Relaxed structures: P-6c2 BaTiSi3O9(0001) on I-42d CuInSe2(101)

4 cells of BaTiSi3O9(0001) on 4 of CuInSe2(101), with [10-10] along [010]; the film is strained by +0.8% and −2.2% in the plane and +0.7% along its normal. The learned potential PET-MAD placed the film on the substrate, for up to three pairs of terminations. DFT then relaxed up to 6 Å on each side of the interface, with the rest of the substrate held and the rest of the film rigid, and the same atoms of each slab alone.

The interface (Ba16Cu40In40O144Se80Si48Ti16), relaxed in r2SCAN+rVV10:
384
Lattice="-11.5721 0 0 0 -12.9748 0 0 0 60.48" pbc="T T F"
Se -10.187 -7.174 7.614
Se -4.401 -7.174 7.614
Se -7.294 -0.687 7.614
Se -1.508 -0.687 7.614
Se -6.971 -9.616 8.782
Se -1.185 -9.616 8.782
Se -9.864 -3.128 8.782
Se -4.078 -3.128 8.782
In -8.242 -11.801 8.99
In -2.456 -11.801 8.99
In -11.135 -5.314 8.99
In -5.349 -5.314 8.99
In -8.656 -7.819 9.556
In -2.87 -7.819 9.556
In -11.549 -1.331 9.556
In -5.763 -1.331 9.556
Se -10.252 -12.195 10.517
Se -4.465 -12.195 10.517
Se -7.359 -5.708 10.517
Se -1.572 -5.708 10.517
Cu -5.93 -10.26 10.839
Cu -0.144 -10.26 10.839
Cu -8.823 -3.772 10.839
Cu -3.037 -3.772 10.839
Se -10.28 -8.408 11.552
Se -4.494 -8.408 11.552
Se -7.387 -1.92 11.552
Se -1.601 -1.92 11.552
Cu -8.661 -12.945 12.181
Cu -2.875 -12.945 12.181
Cu -11.554 -6.458 12.181
Cu -5.768 -6.458 12.181
Se -7.245 -11.054 12.708
Se -1.458 -11.054 12.708
Se -10.137 -4.566 12.708
Se -4.351 -4.566 12.708
In -8.679 -9.031 13.503
In -2.893 -9.031 13.503
In -5.786 -2.544 13.503
In 0 -2.544 13.503
Se -7.058 -7.087 14.15
Se -1.272 -7.087 14.15
Se -9.951 -0.599 14.15
Se -4.165 -0.599 14.15
In -5.786 -11.63 14.798
In 0 -11.63 14.798
In -8.679 -5.142 14.798
In -2.893 -5.142 14.798
Se -10.126 -9.607 15.601
Se -4.34 -9.607 15.601
Se -7.233 -3.12 15.601
Se -1.446 -3.12 15.601
Cu -5.786 -7.741 16.092
Cu 0 -7.741 16.092
Cu -8.679 -1.253 16.092
Cu -2.893 -1.253 16.092
Se -7.407 -12.284 16.74
Se -1.621 -12.284 16.74
Se -10.3 -5.796 16.74
Se -4.514 -5.796 16.74
Cu -8.679 -10.339 17.387
Cu -2.893 -10.339 17.387
Cu -5.786 -3.852 17.387
Cu 0 -3.852 17.387
Se -7.233 -8.473 17.878
Se -1.446 -8.473 17.878
Se -10.126 -1.986 17.878
Se -4.34 -1.986 17.878
In -5.786 -12.938 18.682
In 0 -12.938 18.682
In -8.679 -6.451 18.682
In -2.893 -6.451 18.682
Se -9.951 -10.994 19.329
Se -4.165 -10.994 19.329
Se -7.058 -4.506 19.329
Se -1.272 -4.506 19.329
In -5.786 -9.049 19.976
In 0 -9.049 19.976
In -8.679 -2.562 19.976
In -2.893 -2.562 19.976
Se -10.126 -7.027 20.78
Se -4.34 -7.027 20.78
Se -7.233 -0.54 20.78
Se -1.446 -0.54 20.78
Cu -8.679 -11.648 21.271
Cu -2.893 -11.648 21.271
Cu -5.786 -5.16 21.271
Cu 0 -5.16 21.271
Se -7.407 -9.704 21.918
Se -1.621 -9.704 21.918
Se -10.3 -3.216 21.918
Se -4.514 -3.216 21.918
Cu -8.679 -7.759 22.566
Cu -2.893 -7.759 22.566
Cu -5.786 -1.272 22.566
Cu 0 -1.272 22.566
Se -10.126 -12.38 23.057
Se -4.34 -12.38 23.057
Se -7.233 -5.893 23.057
Se -1.446 -5.893 23.057
In -5.786 -10.358 23.86
In 0 -10.358 23.86
In -8.679 -3.87 23.86
In -2.893 -3.87 23.86
Se -9.951 -8.413 24.508
Se -4.165 -8.413 24.508
Se -7.058 -1.926 24.508
Se -1.272 -1.926 24.508
In -8.679 -12.956 25.155
In -2.893 -12.956 25.155
In -5.786 -6.469 25.155
In 0 -6.469 25.155
Se -7.233 -10.934 25.959
Se -1.446 -10.934 25.959
Se -10.126 -4.447 25.959
Se -4.34 -4.447 25.959
Cu -8.679 -9.068 26.45
Cu -2.893 -9.068 26.45
Cu -5.786 -2.58 26.45
Cu 0 -2.58 26.45
Se -7.407 -7.123 27.097
Se -1.621 -7.123 27.097
Se -10.3 -0.636 27.097
Se -4.514 -0.636 27.097
Cu -2.873 -5.171 27.717
Cu -5.844 -11.7 27.833
Cu -0.029 -11.688 27.767
Cu -8.717 -5.212 27.759
Se -10.13 -9.836 28.227
Se -7.252 -3.348 28.174
Se -1.445 -3.304 28.198
Se -4.319 -9.852 28.266
In -8.55 -1.232 28.946
In -5.783 -7.826 29.016
In -0.008 -7.819 29.021
In -2.878 -1.307 28.996
Se -4.139 -5.885 29.634
Se -10.136 -5.733 29.638
Se -1.322 -12.282 29.734
Se -6.985 -12.328 29.907
In -5.747 -3.9 30.228
In -8.748 -10.452 30.368
In -0.15 -3.764 30.42
In -2.991 -10.369 30.474
Se -7.417 -8.302 31.013
Se -10.008 -1.846 31.005
Se -4.44 -1.794 30.964
Se -1.462 -8.312 31.13
Cu -8.435 -6.138 31.121
Cu -11.16 -12.749 31.217
Cu -3.158 -6.177 31.706
Cu -5.641 -12.86 31.924
Cu -11.289 -9.389 32.194
Cu -8.834 -3.613 32.161
Cu -5.533 -8.825 32.322
Se -6.922 -4.848 32.308
Se -1.69 -4.316 32.356
Se -4.407 -10.869 32.562
Cu -2.706 -2.296 32.6
Se -9.976 -11.273 32.67
O -3.378 -6.863 33.472
O -10.258 -3.521 33.475
O -10.547 -8.293 33.723
O -5.707 -0.877 33.681
O -2.896 -0.789 33.697
O -5.928 -7.723 33.892
Ba -0.994 -6.692 34.469
Ti -4.619 -6.886 34.738
Ti -4.345 -0.294 34.657
Ba -0.763 -0.082 34.728
Ti -10.348 -9.571 34.876
Ba -6.349 -3.092 34.886
Ba -6.405 -9.879 35.088
Ti -10.317 -3.444 35.146
O -2.953 -12.219 35.819
O -10.33 -11.383 35.832
O -5.846 -5.678 35.82
O -5.705 -12.24 35.92
O -8.857 -9.079 35.884
O -0.285 -9.08 35.866
O -4.393 -8.36 35.93
O -3.066 -5.945 35.92
O -10.338 -5.133 35.892
O -8.81 -2.615 35.877
O -0.216 -2.517 35.864
O -4.414 -1.722 35.931
O -7.949 -11.631 37.129
Si -6.586 -12.593 37.197
Si -9.582 -11.894 37.162
O -7.147 -7.653 37.175
Si -6.614 -6.079 37.168
O -7.996 -5.16 37.229
Si -2.941 -5.09 37.242
O -7.152 -1.174 37.185
O -9.77 -0.555 37.189
Si -2.924 -11.558 37.262
Si -0.895 -9.4 37.335
Si -8.657 -8.284 37.285
Si -9.588 -5.52 37.282
O -1.415 -4.424 37.3
O -3.992 -3.84 37.297
Si -0.917 -2.879 37.296
Si -3.797 -2.225 37.32
Si -8.682 -1.752 37.256
O -1.392 -10.943 37.444
O -3.992 -10.348 37.448
Si -3.78 -8.736 37.355
O -9.773 -7.122 37.385
O -2.199 -1.881 37.395
O -2.186 -8.41 37.472
O -3.061 -12.509 38.549
O -10.264 -11.413 38.549
O -5.823 -5.762 38.539
O -5.871 -12.272 38.607
O -8.738 -9.184 38.598
O -11.515 -8.984 38.551
O -4.593 -8.181 38.614
O -3.034 -5.916 38.626
O -10.318 -4.928 38.578
O -8.807 -2.63 38.585
O -11.561 -2.509 38.55
O -4.589 -1.735 38.624
Ti -10.247 -9.853 39.702
Ba -6.412 -9.854 39.703
Ti -4.461 -6.609 39.702
Ba -0.626 -6.61 39.703
Ti -10.247 -3.366 39.702
Ba -6.412 -3.366 39.703
Ti -4.461 -0.122 39.702
Ba -0.626 -0.123 39.703
O -4.514 -11.519 40.817
O -0.044 -10.691 40.82
O -8.821 -10.564 40.812
O -10.3 -8.275 40.817
O -5.83 -7.447 40.82
O -3.035 -7.32 40.812
O -4.514 -5.032 40.817
O -0.044 -4.204 40.82
O -8.821 -4.077 40.812
O -10.3 -1.788 40.817
O -5.83 -0.96 40.82
O -3.035 -0.833 40.812
O -9.776 -12.643 42.165
O -7.179 -12.033 42.165
Si -8.707 -11.419 42.164
O -2.176 -11.322 42.163
Si -3.79 -11.022 42.164
Si -0.852 -10.338 42.165
O -3.99 -9.4 42.165
O -1.393 -8.79 42.165
Si -2.921 -8.175 42.164
O -7.962 -8.079 42.163
Si -9.576 -7.779 42.164
Si -6.638 -7.094 42.165
O -9.776 -6.156 42.165
O -7.179 -5.546 42.165
Si -8.707 -4.931 42.164
O -2.176 -4.835 42.163
Si -3.79 -4.535 42.164
Si -0.852 -3.85 42.165
O -3.99 -2.912 42.165
O -1.393 -2.302 42.165
Si -2.921 -1.688 42.164
O -7.962 -1.591 42.163
Si -9.576 -1.291 42.164
Si -6.638 -0.607 42.165
O -4.516 -11.52 43.511
O -0.045 -10.693 43.511
O -8.819 -10.563 43.516
O -10.302 -8.276 43.511
O -5.831 -7.45 43.511
O -3.033 -7.319 43.516
O -4.516 -5.032 43.511
O -0.045 -4.206 43.511
O -8.819 -4.075 43.516
O -10.302 -1.789 43.511
O -5.831 -0.962 43.511
O -3.033 -0.832 43.516
Ti -10.244 -9.855 44.626
Ba -6.412 -9.857 44.63
Ti -4.458 -6.611 44.626
Ba -0.626 -6.614 44.63
Ti -10.244 -3.367 44.626
Ba -6.412 -3.37 44.63
Ti -4.458 -0.124 44.626
Ba -0.626 -0.126 44.63
O -3.037 -12.381 45.733
O -5.823 -12.263 45.745
O -10.304 -11.435 45.74
O -8.823 -9.137 45.733
O -0.037 -9.019 45.745
O -4.518 -8.192 45.74
O -3.037 -5.893 45.733
O -5.823 -5.775 45.745
O -10.304 -4.948 45.74
O -8.823 -2.65 45.733
O -0.037 -2.532 45.745
O -4.518 -1.704 45.74
Si -6.636 -12.614 47.088
Si -9.579 -11.932 47.088
O -7.963 -11.636 47.085
Si -2.928 -11.53 47.088
O -1.398 -10.914 47.088
O -4.003 -10.309 47.089
Si -0.85 -9.37 47.088
Si -3.793 -8.688 47.088
O -2.177 -8.392 47.085
Si -8.714 -8.286 47.088
O -7.184 -7.67 47.088
O -9.789 -7.066 47.089
Si -6.636 -6.126 47.088
Si -9.579 -5.445 47.088
O -7.963 -5.149 47.085
Si -2.928 -5.042 47.088
O -1.398 -4.426 47.088
O -4.003 -3.822 47.089
Si -0.85 -2.882 47.088
Si -3.793 -2.201 47.088
O -2.177 -1.905 47.085
Si -8.714 -1.799 47.088
O -7.184 -1.183 47.088
O -9.789 -0.578 47.089
O -10.383 -11.376 48.35
O -10.383 -4.889 48.35
O -2.978 -12.46 48.403
O -5.787 -12.161 48.373
O -8.813 -9.183 48.441
O -0.029 -8.937 48.414
O -2.978 -5.972 48.403
O -5.787 -5.674 48.373
O -8.813 -2.696 48.441
O -0.029 -2.449 48.414
O -4.531 -8.189 48.454
O -4.531 -1.701 48.454
Ti -4.519 -6.538 49.404
Ti -4.519 -0.051 49.404
Ti -10.297 -9.838 49.566
Ba -0.439 -6.573 49.569
Ti -10.297 -3.35 49.566
Ba -0.439 -0.085 49.569
Ba -6.635 -9.728 49.996
Ba -6.635 -3.24 49.996
O -4.249 -11.39 50.447
O -0.544 -10.538 50.443
O -4.249 -4.902 50.447
O -0.544 -4.051 50.443
O -5.912 -7.001 50.6
O -5.912 -0.514 50.6
O -9.482 -11.06 50.679
O -9.482 -4.573 50.679
O -9.787 -8.356 50.775
O -9.787 -1.869 50.775
O -3.11 -7.545 50.86
O -3.11 -1.058 50.86
Si -2.919 -8.719 51.841
Si -2.919 -2.232 51.841
Si -6.508 -12.896 52.006
Si -3.887 -11.392 52.004
Si -0.856 -10.652 52.017
Si -6.508 -6.409 52.006
Si -3.887 -4.904 52.004
Si -0.856 -4.164 52.017
O -7.509 -11.62 52.098
O -7.509 -5.132 52.098
Si -9.028 -8.087 52.242
Si -9.028 -1.599 52.242
O -2.26 -11.586 52.3
Si -9.383 -11.303 52.302
O -4.08 -9.716 52.326
O -2.26 -5.099 52.3
Si -9.383 -4.816 52.302
O -4.08 -3.228 52.326
O -1.486 -9.112 52.413
O -7.362 -7.783 52.389
O -1.486 -2.625 52.413
O -7.362 -1.296 52.389
O -5.034 -12.325 52.735
O -9.572 -6.555 52.655
O -5.034 -5.838 52.735
O -9.572 -0.067 52.655
O -11.109 -11.116 52.776
O -11.109 -4.628 52.776
O -9.057 -9.646 52.858
O -9.057 -3.158 52.858

The interface (Ba16Cu40In40O144Se80Si48Ti16), relaxed in r2SCAN+rVV10:
384
Lattice="-11.5721 0 0 0 -12.9748 0 0 0 60.48" pbc="T T F"
Se -9.963 -10.916 7.513
Se -4.178 -10.916 7.513
Se -7.071 -4.429 7.513
Se -1.284 -4.429 7.513
Cu -5.785 -12.295 8.287
Cu 0.001 -12.295 8.287
Cu -8.678 -5.808 8.287
Cu -2.892 -5.808 8.287
Cu -11.277 -9.599 8.882
Cu -5.491 -9.599 8.882
Cu -8.384 -3.112 8.882
Cu -2.598 -3.112 8.882
Se -10.268 -7.245 9.061
Se -4.482 -7.245 9.061
Se -7.375 -0.758 9.061
Se -1.589 -0.758 9.061
In -8.797 -11.588 9.705
In -3.01 -11.588 9.705
In -5.904 -5.101 9.705
In -0.118 -5.101 9.705
Se -7.141 -9.691 10.52
Se -1.355 -9.691 10.52
Se -10.034 -3.203 10.52
Se -4.248 -3.203 10.52
In -8.701 -7.666 11.109
In -2.915 -7.666 11.109
In -5.808 -1.179 11.109
In -0.022 -1.179 11.109
Se -10.117 -12.173 11.911
Se -4.331 -12.173 11.911
Se -7.224 -5.686 11.911
Se -1.438 -5.686 11.911
Cu -5.786 -10.321 12.403
Cu 0 -10.321 12.403
Cu -8.679 -3.834 12.403
Cu -2.893 -3.834 12.403
Se -10.3 -8.377 13.051
Se -4.514 -8.377 13.051
Se -7.407 -1.889 13.051
Se -1.621 -1.889 13.051
Cu -8.679 -12.92 13.698
Cu -2.893 -12.92 13.698
Cu -5.786 -6.432 13.698
Cu 0 -6.432 13.698
Se -7.233 -11.053 14.189
Se -1.446 -11.053 14.189
Se -10.126 -4.566 14.189
Se -4.34 -4.566 14.189
In -8.679 -9.031 14.993
In -2.893 -9.031 14.993
In -5.786 -2.544 14.993
In 0 -2.544 14.993
Se -7.058 -7.087 15.64
Se -1.272 -7.087 15.64
Se -9.951 -0.599 15.64
Se -4.165 -0.599 15.64
In -5.786 -11.63 16.287
In 0 -11.63 16.287
In -8.679 -5.142 16.287
In -2.893 -5.142 16.287
Se -10.126 -9.607 17.091
Se -4.34 -9.607 17.091
Se -7.233 -3.12 17.091
Se -1.446 -3.12 17.091
Cu -5.786 -7.741 17.582
Cu 0 -7.741 17.582
Cu -8.679 -1.253 17.582
Cu -2.893 -1.253 17.582
Se -7.407 -12.284 18.229
Se -1.621 -12.284 18.229
Se -10.3 -5.796 18.229
Se -4.514 -5.796 18.229
Cu -8.679 -10.339 18.877
Cu -2.893 -10.339 18.877
Cu -5.786 -3.852 18.877
Cu 0 -3.852 18.877
Se -7.233 -8.473 19.368
Se -1.446 -8.473 19.368
Se -10.126 -1.986 19.368
Se -4.34 -1.986 19.368
In -5.786 -12.938 20.171
In 0 -12.938 20.171
In -8.679 -6.451 20.171
In -2.893 -6.451 20.171
Se -9.951 -10.994 20.819
Se -4.165 -10.994 20.819
Se -7.058 -4.506 20.819
Se -1.272 -4.506 20.819
In -5.786 -9.049 21.466
In 0 -9.049 21.466
In -8.679 -2.562 21.466
In -2.893 -2.562 21.466
Se -10.126 -7.027 22.27
Se -4.34 -7.027 22.27
Se -7.233 -0.54 22.27
Se -1.446 -0.54 22.27
Cu -8.679 -11.648 22.761
Cu -2.893 -11.648 22.761
Cu -5.786 -5.16 22.761
Cu 0 -5.16 22.761
Se -7.407 -9.704 23.408
Se -1.621 -9.704 23.408
Se -10.3 -3.216 23.408
Se -4.514 -3.216 23.408
Cu -8.679 -7.759 24.056
Cu -2.893 -7.759 24.056
Cu -5.786 -1.272 24.056
Cu 0 -1.272 24.056
Se -10.126 -12.38 24.547
Se -4.34 -12.38 24.547
Se -7.233 -5.893 24.547
Se -1.446 -5.893 24.547
In -5.786 -10.358 25.35
In 0 -10.358 25.35
In -8.679 -3.87 25.35
In -2.893 -3.87 25.35
Se -9.951 -8.413 25.998
Se -4.165 -8.413 25.998
Se -7.058 -1.926 25.998
Se -1.272 -1.926 25.998
In -8.679 -12.956 26.645
In -2.893 -12.956 26.645
In -5.786 -6.469 26.645
In 0 -6.469 26.645
Se -1.539 -10.893 27.416
Se -10.083 -4.449 27.446
Se -4.294 -4.442 27.381
Se -7.263 -10.911 27.457
Cu -5.874 -2.704 27.928
Cu -11.538 -2.581 27.92
Cu -8.741 -9.044 27.961
Cu -3.002 -9.024 28.026
Se -7.426 -7.217 28.634
Se -1.537 -7.181 28.614
Se -4.579 -0.682 28.555
Se -10.251 -0.643 28.61
Cu -5.464 -11.519 28.856
Cu -0.144 -11.769 29.125
Cu -2.705 -5.19 29.115
Cu -8.421 -5.061 29.131
Se -10.272 -9.9 29.599
Se -1.489 -3.222 29.702
Se -4.425 -9.703 29.879
Se -6.782 -3.511 29.952
In -8.332 -1.564 30.185
Se -4.701 -5.751 30.314
In -11.303 -7.621 30.516
In -2.972 -1.211 30.521
In -6.035 -7.858 31.014
Se -9.859 -5.525 31.038
Se -1.188 -12.43 31.157
In -11.327 -3.551 31.569
In -2.777 -10.487 31.704
In -9.195 -10.631 31.841
Se -6.924 -11.753 32.254
Se -1.617 -8.142 32.321
Se -8.647 -8.13 32.358
Se -9.796 -1.464 32.414
Se -3.937 -2.405 32.632
In -5.152 -5.067 32.678
O -5.437 -7.315 33.119
O -5.349 -1.288 33.075
O -3.79 -11.462 33.217
O -10.746 -10.613 33.191
O -3.134 -5.165 33.239
O -0.245 -3.61 33.538
O -5.636 -9.605 34.336
O -0.039 -6.253 34.313
O -8.178 -3.676 34.279
Si -6.689 -10.836 34.356
Si -8.732 -2.148 34.383
O -11.351 -12.869 34.501
Si -2.929 -11.769 34.511
Si -11.482 -11.188 34.455
O -1.522 -10.924 34.451
Si -5.795 -7.99 34.534
Si -1.038 -7.535 34.479
Si -8.593 -8.66 34.579
Si -6.657 -4.293 34.575
Si -5.865 -1.47 34.613
O -7.471 -1.111 34.612
O -2.41 -0.388 34.569
O -8.197 -10.242 34.711
Si -0.244 -4.657 34.735
Si -2.926 -5.457 34.771
Si -0.942 -0.894 34.834
O -7.342 -7.747 35.031
O -2.49 -7.022 35.021
O -5.786 -3.011 35.094
O -1.71 -4.597 35.448
O -6.42 -11.753 35.641
O -0.686 -8.608 35.607
O -9.732 -8.275 35.619
O -4.13 -5.004 35.721
O -9.668 -1.85 35.655
O -4.904 -0.832 35.721
O -4.975 -7.528 35.836
O -6.744 -5.276 35.848
O -3.64 -11.428 35.908
O -10.824 -10.836 35.887
O -10.745 -4.313 35.889
O -0.83 -2.031 35.866
Ba -8.857 -12.401 36.823
Ti -5.054 -12.332 36.91
Ti -10.919 -9.197 36.885
Ba -8.986 -6.013 36.928
Ti -5.221 -5.939 36.924
Ba -3.298 -2.733 36.902
Ba -3.119 -9.054 36.956
Ti -10.846 -2.719 36.972
O -5.078 -10.776 38.018
O -9.505 -9.947 37.999
O -0.755 -9.86 38.019
O -10.906 -7.593 38.008
O -3.776 -6.695 38.041
O -6.605 -6.622 38.033
O -5.1 -4.345 38.037
O -9.501 -3.496 38.02
O -0.725 -3.355 38.041
O -10.838 -1.081 38.022
O -3.743 -0.247 38.032
O -6.51 -0.13 38.011
Si -2.942 -12.867 39.377
O -11.361 -11.928 39.379
O -2.395 -11.324 39.378
Si -0.865 -10.708 39.378
O -7.402 -10.601 39.374
Si -5.786 -10.305 39.378
Si -8.729 -9.624 39.377
O -5.575 -8.684 39.379
O -8.181 -8.08 39.378
Si -6.651 -7.464 39.378
O -1.616 -7.358 39.374
Si 0 -7.061 39.378
Si -2.942 -6.38 39.377
O -11.361 -5.441 39.379
O -2.395 -4.836 39.378
Si -0.865 -4.22 39.378
O -7.402 -4.114 39.374
Si -5.786 -3.818 39.378
Si -8.729 -3.136 39.377
O -5.575 -2.197 39.379
O -8.181 -1.593 39.378
Si -6.651 -0.976 39.378
O -1.616 -0.87 39.374
Si 0 -0.574 39.378
O -5.061 -10.804 40.724
O -9.537 -9.977 40.722
O -0.758 -9.854 40.731
O -10.848 -7.56 40.724
O -3.751 -6.734 40.722
O -6.544 -6.61 40.731
O -5.061 -4.316 40.724
O -9.537 -3.49 40.722
O -0.758 -3.366 40.731
O -10.848 -1.073 40.724
O -3.751 -0.246 40.722
O -6.544 -0.123 40.731
Ba -8.953 -12.383 41.84
Ti -5.118 -12.384 41.839
Ti -10.904 -9.14 41.839
Ba -3.167 -9.14 41.84
Ba -8.953 -5.896 41.84
Ti -5.118 -5.897 41.839
Ti -10.904 -2.653 41.839
Ba -3.167 -2.652 41.84
O -6.543 -11.673 42.949
O -0.757 -8.43 42.949
O -6.543 -5.186 42.949
O -0.757 -1.942 42.949
O -3.749 -11.546 42.957
O -10.851 -10.718 42.954
O -9.535 -8.303 42.957
O -5.065 -7.475 42.954
O -3.749 -5.059 42.957
O -10.851 -4.231 42.954
O -9.535 -1.815 42.957
O -5.065 -0.987 42.954
O -11.375 -12.838 44.303
Si -2.941 -11.9 44.303
Si -0.003 -11.215 44.302
O -1.617 -10.915 44.301
Si -6.657 -10.818 44.301
O -8.186 -10.204 44.302
O -5.589 -9.594 44.303
Si -8.727 -8.656 44.303
Si -5.789 -7.971 44.302
O -7.403 -7.671 44.301
Si -0.871 -7.575 44.301
O -2.4 -6.96 44.302
O -11.375 -6.35 44.303
Si -2.941 -5.412 44.303
Si -0.003 -4.728 44.302
O -1.617 -4.428 44.301
Si -6.657 -4.331 44.301
O -8.186 -3.717 44.302
O -5.589 -3.107 44.303
Si -8.727 -2.168 44.303
Si -5.789 -1.484 44.302
O -7.403 -1.184 44.301
Si -0.871 -1.087 44.301
O -2.4 -0.473 44.302
O -3.748 -11.544 45.648
O -10.849 -10.717 45.648
O -9.534 -8.3 45.648
O -5.063 -7.474 45.648
O -3.748 -5.056 45.648
O -10.849 -4.23 45.648
O -9.534 -1.813 45.648
O -5.063 -0.986 45.648
O -6.545 -11.675 45.653
O -0.759 -8.431 45.653
O -6.545 -5.187 45.653
O -0.759 -1.944 45.653
Ba -8.953 -12.38 46.767
Ti -5.12 -12.383 46.763
Ti -10.907 -9.139 46.763
Ba -3.167 -9.136 46.767
Ba -8.953 -5.892 46.767
Ti -5.12 -5.895 46.763
Ti -10.907 -2.652 46.763
Ba -3.167 -2.649 46.767
O -0.812 -9.845 47.755
O -0.812 -3.358 47.755
O -5.062 -10.818 47.905
O -9.556 -10.01 47.939
O -10.749 -7.627 47.923
O -3.834 -6.744 47.938
O -6.606 -6.575 47.894
O -5.062 -4.33 47.905
O -9.556 -3.522 47.939
O -10.749 -1.14 47.923
O -3.834 -0.257 47.938
O -6.606 -0.087 47.894
O -11.374 -11.914 48.992
O -1.587 -7.386 49.015
O -11.374 -5.427 48.992
O -1.587 -0.899 49.015
Si -0.845 -10.68 49.123
O -5.613 -8.649 49.142
Si -0.845 -4.192 49.123
O -5.613 -2.161 49.142
Si -2.868 -12.886 49.168
O -2.379 -11.333 49.169
Si -5.795 -10.259 49.219
Si -6.731 -7.481 49.203
Si -11.565 -7.031 49.164
Si -2.868 -6.399 49.168
O -2.379 -4.846 49.169
Si -5.795 -3.772 49.219
Si -6.731 -0.994 49.203
Si -11.565 -0.543 49.164
O -7.391 -10.602 49.276
Si -8.778 -9.682 49.316
O -8.237 -8.11 49.298
O -7.391 -4.114 49.276
Si -8.778 -3.195 49.316
O -8.237 -1.623 49.298
O -0.688 -9.813 50.431
O -0.688 -3.326 50.431
O -5.045 -10.676 50.603
O -11.001 -7.338 50.633
O -3.495 -6.774 50.629
O -6.566 -6.694 50.621
O -5.045 -4.188 50.603
O -11.001 -0.85 50.633
O -3.495 -0.286 50.629
O -6.566 -0.207 50.621
O -9.539 -10.067 50.674
O -9.539 -3.58 50.674
Ti -5.013 -12.396 51.336
Ti -5.013 -5.909 51.336
Ba -8.931 -12.537 51.686
Ba -8.931 -6.049 51.686
Ba -2.668 -9.205 51.807
Ti -10.799 -8.883 51.78
Ba -2.668 -2.718 51.807
Ti -10.799 -2.395 51.78
O -9.522 -8.119 52.698
O -9.522 -1.631 52.698
O -0.556 -9.08 52.918
O -0.556 -2.593 52.918
O -4.963 -12.354 52.98
O -4.963 -5.867 52.98
